Relaxed structures from a DFT study of these cases:
- the B-S pair (interstitial B and S on Cu's site) in Cu (Fm-3m); 108-site supercell
- interstitial B in Cu (Fm-3m); 108-site supercell
- S on Cu's site in Cu (Fm-3m); 108-site supercell

They can include metastable forms, forms that only their symmetry keeps from distorting, and reference structures, such as a clean host or a free molecule. Many lattices were held, and may come from another functional. Learned potentials proposed many of the starting structures, and made any amorphous part.

A supercell with interstitial B and S in place of Cu (1 B, 107 Cu and 1 S atoms), relaxed in r2SCAN:
109
Lattice="0 0 10.7158 10.7158 0 0 0 10.7158 0" pbc="T T T"
Cu 1.8 1.772 0.023
Cu 5.358 1.77 0.006
Cu 8.916 1.772 0.023
Cu 3.614 3.572 0.005
Cu 7.102 3.572 0.005
Cu 1.8 5.372 0.023
Cu 5.358 5.374 0.006
Cu 8.916 5.372 0.023
Cu 0 7.186 0.005
Cu 3.58 7.152 0.007
Cu 7.136 7.152 0.007
Cu 1.802 8.93 0.006
Cu 5.358 8.93 0.006
Cu 8.914 8.93 0.006
Cu 0 10.674 0.005
Cu 3.58 10.708 0.007
Cu 7.136 10.708 0.007
B 0 3.572 1.091
Cu 3.587 1.773 1.797
Cu 7.129 1.773 1.797
Cu 5.358 3.572 1.804
Cu 3.587 5.371 1.797
Cu 7.129 5.371 1.797
Cu 1.799 7.159 1.797
Cu 5.358 7.154 1.792
Cu 8.916 7.159 1.797
Cu 0 8.93 1.804
Cu 3.583 8.93 1.792
Cu 7.133 8.93 1.792
Cu 1.799 10.701 1.797
Cu 5.358 10.705 1.792
Cu 8.916 10.701 1.797
Cu 0 1.698 1.862
Cu 1.874 3.572 1.862
Cu 8.842 3.572 1.862
Cu 0 5.446 1.862
Cu 1.817 1.755 3.602
Cu 5.358 1.769 3.576
Cu 8.899 1.755 3.602
Cu 0 3.572 3.57
Cu 3.61 3.572 3.604
Cu 7.106 3.572 3.604
Cu 1.817 5.389 3.602
Cu 5.358 5.375 3.576
Cu 8.899 5.389 3.602
Cu 0 7.182 3.604
Cu 3.587 7.159 3.573
Cu 7.129 7.159 3.573
Cu 1.803 8.93 3.576
Cu 5.358 8.93 3.578
Cu 8.913 8.93 3.576
Cu 0 10.678 3.604
Cu 3.587 10.701 3.573
Cu 7.129 10.701 3.573
Cu 0 1.767 5.338
Cu 1.805 3.572 5.338
Cu 8.911 3.572 5.338
Cu 0 5.377 5.338
Cu 3.596 1.766 5.355
Cu 7.12 1.766 5.355
Cu 5.358 3.572 5.365
Cu 3.596 5.378 5.355
Cu 7.12 5.378 5.355
Cu 1.806 7.168 5.355
Cu 5.358 7.159 5.361
Cu 8.91 7.168 5.355
Cu 0 8.93 5.365
Cu 3.587 8.93 5.361
Cu 7.129 8.93 5.361
Cu 1.806 10.692 5.355
Cu 5.358 10.7 5.361
Cu 8.91 10.692 5.355
Cu 0 3.572 7.045
Cu 1.809 1.763 7.103
Cu 5.358 1.768 7.141
Cu 8.907 1.763 7.103
Cu 3.601 3.572 7.109
Cu 7.115 3.572 7.109
Cu 1.809 5.381 7.103
Cu 5.358 5.376 7.141
Cu 8.907 5.381 7.103
Cu 0 7.173 7.109
Cu 3.584 7.156 7.143
Cu 7.132 7.156 7.143
Cu 1.804 8.93 7.141
Cu 5.358 8.93 7.146
Cu 8.912 8.93 7.141
Cu 0 10.687 7.109
Cu 3.584 10.703 7.143
Cu 7.132 10.703 7.143
Cu 0 1.66 8.838
Cu 1.912 3.572 8.838
Cu 8.804 3.572 8.838
Cu 0 5.484 8.838
Cu 3.59 1.764 8.929
Cu 7.126 1.764 8.929
Cu 5.358 3.572 8.912
Cu 3.59 5.379 8.929
Cu 7.126 5.379 8.929
Cu 1.807 7.161 8.929
Cu 5.358 7.155 8.934
Cu 8.908 7.161 8.929
Cu 0 8.93 8.912
Cu 3.583 8.93 8.934
Cu 7.132 8.93 8.934
Cu 1.807 10.698 8.929
Cu 5.358 10.704 8.934
Cu 8.908 10.698 8.929
S 0 3.572 9.977

A supercell with interstitial B and S in place of Cu (1 B, 107 Cu and 1 S atoms), relaxed in r2SCAN:
109
Lattice="0 0 10.7158 10.7158 0 0 0 10.7158 0" pbc="T T T"
Cu -0.001 1.612 1.786
Cu 3.608 1.754 1.791
Cu 7.11 1.754 1.79
Cu 1.925 3.524 1.834
B 10.691 3.547 1.811
Cu 5.361 3.569 1.789
Cu 8.756 3.571 1.786
Cu 3.61 5.372 1.814
Cu 7.109 5.385 1.8
Cu 10.668 5.497 1.834
Cu 1.8 7.182 1.814
Cu 5.364 7.162 1.792
Cu 8.898 7.18 1.791
Cu 3.59 8.936 1.792
Cu 7.13 8.936 1.79
Cu 10.713 8.933 1.789
Cu 1.813 10.681 1.8
Cu 5.364 10.702 1.79
Cu 8.898 10.682 1.79
Cu 7.143 -0.001 3.581
Cu 1.796 1.751 3.607
Cu 5.365 1.771 3.587
Cu 8.926 1.782 3.576
Cu 3.608 3.567 3.604
Cu 7.11 3.568 3.604
Cu 1.792 5.364 3.605
Cu 5.363 5.374 3.593
Cu 8.895 5.368 3.607
Cu 3.583 7.155 3.581
Cu 7.14 7.159 3.581
Cu 10.711 7.18 3.604
Cu 1.802 8.935 3.593
Cu 5.366 8.938 3.583
Cu 8.915 8.937 3.587
Cu 3.587 10.712 3.581
Cu 10.712 10.682 3.604
Cu -0.001 3.571 3.746
Cu 8.92 -0.001 5.359
Cu 3.587 1.777 5.362
Cu 7.143 1.777 5.359
Cu 10.712 1.754 5.392
Cu 1.813 3.558 5.393
Cu 5.364 3.568 5.371
Cu 8.898 3.568 5.392
Cu 3.588 5.366 5.366
Cu 7.134 5.369 5.368
Cu 10.702 5.385 5.393
Cu 1.795 7.16 5.366
Cu 5.368 7.161 5.357
Cu 8.92 7.159 5.362
Cu 3.589 8.94 5.357
Cu 7.142 8.94 5.36
Cu 10.712 8.936 5.371
Cu 1.797 10.706 5.368
Cu 5.368 10.714 5.36
Cu 3.589 0.001 7.134
Cu 1.802 1.765 7.139
Cu 5.366 1.775 7.136
Cu 8.915 1.771 7.137
Cu 3.59 3.566 7.138
Cu 7.13 3.568 7.138
Cu 10.713 3.569 7.14
Cu 1.795 5.367 7.11
Cu 5.369 5.371 7.133
Cu 8.909 5.374 7.139
Cu 3.592 7.164 7.126
Cu 7.144 7.161 7.134
Cu 10.71 7.162 7.138
Cu 1.799 8.941 7.133
Cu 5.368 8.94 7.134
Cu 8.919 8.938 7.136
Cu 7.142 10.714 7.134
Cu 10.712 10.702 7.138
Cu 5.368 0.001 8.913
Cu 3.583 1.777 8.919
Cu 7.14 1.777 8.914
Cu 10.711 1.754 8.894
Cu 1.8 3.544 8.892
Cu 5.364 3.566 8.912
Cu 8.898 3.567 8.894
Cu 3.626 5.365 8.875
Cu 7.136 5.366 8.914
Cu 10.687 5.372 8.892
Cu 1.793 7.198 8.875
Cu 5.376 7.164 8.91
Cu 8.921 7.155 8.919
Cu 3.592 8.948 8.91
Cu 7.144 8.94 8.913
Cu 10.71 8.936 8.912
Cu 1.795 10.708 8.914
Cu 8.92 10.712 8.914
S 1.966 5.538 10.536
Cu 10.668 3.524 10.577
Cu 1.792 1.753 10.71
Cu 5.363 1.765 10.7
Cu 8.895 1.751 10.705
Cu 3.61 3.544 10.701
Cu 7.109 3.558 10.688
Cu 5.391 5.367 10.706
Cu 8.897 5.364 10.71
Cu 3.626 7.198 10.709
Cu 7.136 7.16 10.707
Cu 10.687 7.182 10.701
Cu 5.369 8.941 10.702
Cu 8.909 8.935 10.7
Cu 1.795 8.963 10.706
Cu 3.588 10.708 10.707
Cu 7.134 10.706 10.705
Cu 10.702 10.681 10.688

A supercell with interstitial B and S in place of Cu (1 B, 107 Cu and 1 S atoms), relaxed in r2SCAN:
109
Lattice="0 0 10.7158 10.7158 0 0 0 10.7158 0" pbc="T T T"
Cu 0 5.59 1.745
Cu 0 1.683 1.797
Cu 3.607 1.758 1.792
Cu 7.109 1.758 1.792
B 0 3.649 1.797
Cu 1.942 3.565 1.787
Cu 5.358 3.563 1.791
Cu 8.774 3.565 1.787
Cu 3.614 5.379 1.792
Cu 7.102 5.379 1.792
Cu 1.873 7.186 1.832
Cu 5.358 7.162 1.8
Cu 8.843 7.186 1.832
Cu 0 8.947 1.819
Cu 3.597 8.946 1.792
Cu 7.119 8.946 1.792
Cu 1.806 10.698 1.794
Cu 5.358 10.71 1.793
Cu 8.91 10.698 1.794
Cu 3.582 0.001 3.585
Cu 7.134 0.001 3.585
Cu 1.807 1.777 3.588
Cu 5.358 1.773 3.592
Cu 8.909 1.777 3.588
Cu 3.604 3.567 3.599
Cu 7.112 3.567 3.599
Cu 1.788 5.363 3.571
Cu 5.358 5.361 3.591
Cu 8.927 5.363 3.571
Cu 3.597 7.149 3.599
Cu 7.119 7.149 3.599
Cu 0 7.18 3.62
Cu 1.806 8.941 3.592
Cu 5.358 8.939 3.589
Cu 8.91 8.941 3.592
Cu 0 10.703 3.601
Cu 0 3.545 3.736
Cu 1.8 0 5.365
Cu 8.916 0 5.365
Cu 0 1.751 5.395
Cu 3.585 1.778 5.366
Cu 7.131 1.778 5.366
Cu 1.817 3.566 5.384
Cu 5.358 3.564 5.371
Cu 8.899 3.566 5.384
Cu 0 5.372 5.385
Cu 3.578 5.355 5.359
Cu 7.137 5.355 5.359
Cu 1.804 7.147 5.361
Cu 5.358 7.148 5.371
Cu 8.912 7.147 5.361
Cu 0 8.944 5.373
Cu 3.582 8.934 5.366
Cu 7.134 8.934 5.366
Cu 5.358 10.712 5.366
Cu 1.806 1.772 7.138
Cu 5.358 1.773 7.137
Cu 8.91 1.772 7.138
Cu 0 3.559 7.131
Cu 3.59 3.565 7.138
Cu 7.126 3.565 7.138
Cu 1.803 5.363 7.135
Cu 5.358 5.357 7.135
Cu 8.913 5.363 7.135
Cu 3.583 7.147 7.137
Cu 7.133 7.147 7.137
Cu 0 7.157 7.11
Cu 1.8 8.932 7.138
Cu 5.358 8.932 7.139
Cu 8.916 8.932 7.138
Cu 0 10.705 7.14
Cu 3.582 10.71 7.141
Cu 7.133 10.71 7.141
Cu 1.8 0 8.92
Cu 8.915 0 8.92
Cu 0 1.757 8.888
Cu 3.584 1.776 8.915
Cu 7.132 1.776 8.915
Cu 1.817 3.565 8.895
Cu 5.358 3.562 8.906
Cu 8.899 3.565 8.895
Cu 0 5.345 8.871
Cu 3.586 5.357 8.915
Cu 7.129 5.357 8.915
Cu 1.82 7.142 8.903
Cu 5.358 7.148 8.911
Cu 8.896 7.142 8.903
Cu 3.581 8.932 8.92
Cu 7.135 8.932 8.92
Cu 0 8.966 8.888
Cu 5.358 10.711 8.917
Cu 0 3.537 10.568
S 0 7.212 10.591
Cu 0 0.016 10.703
Cu 3.583 0 10.708
Cu 7.132 0 10.708
Cu 1.814 1.773 10.703
Cu 5.358 1.766 10.702
Cu 8.902 1.773 10.703
Cu 3.617 3.555 10.687
Cu 7.099 3.555 10.687
Cu 1.842 5.328 10.707
Cu 8.873 5.328 10.707
Cu 5.358 5.358 10.701
Cu 3.608 7.15 10.71
Cu 7.108 7.15 10.71
Cu 5.358 8.942 10.705
Cu 1.821 8.956 10.712
Cu 8.895 8.956 10.712
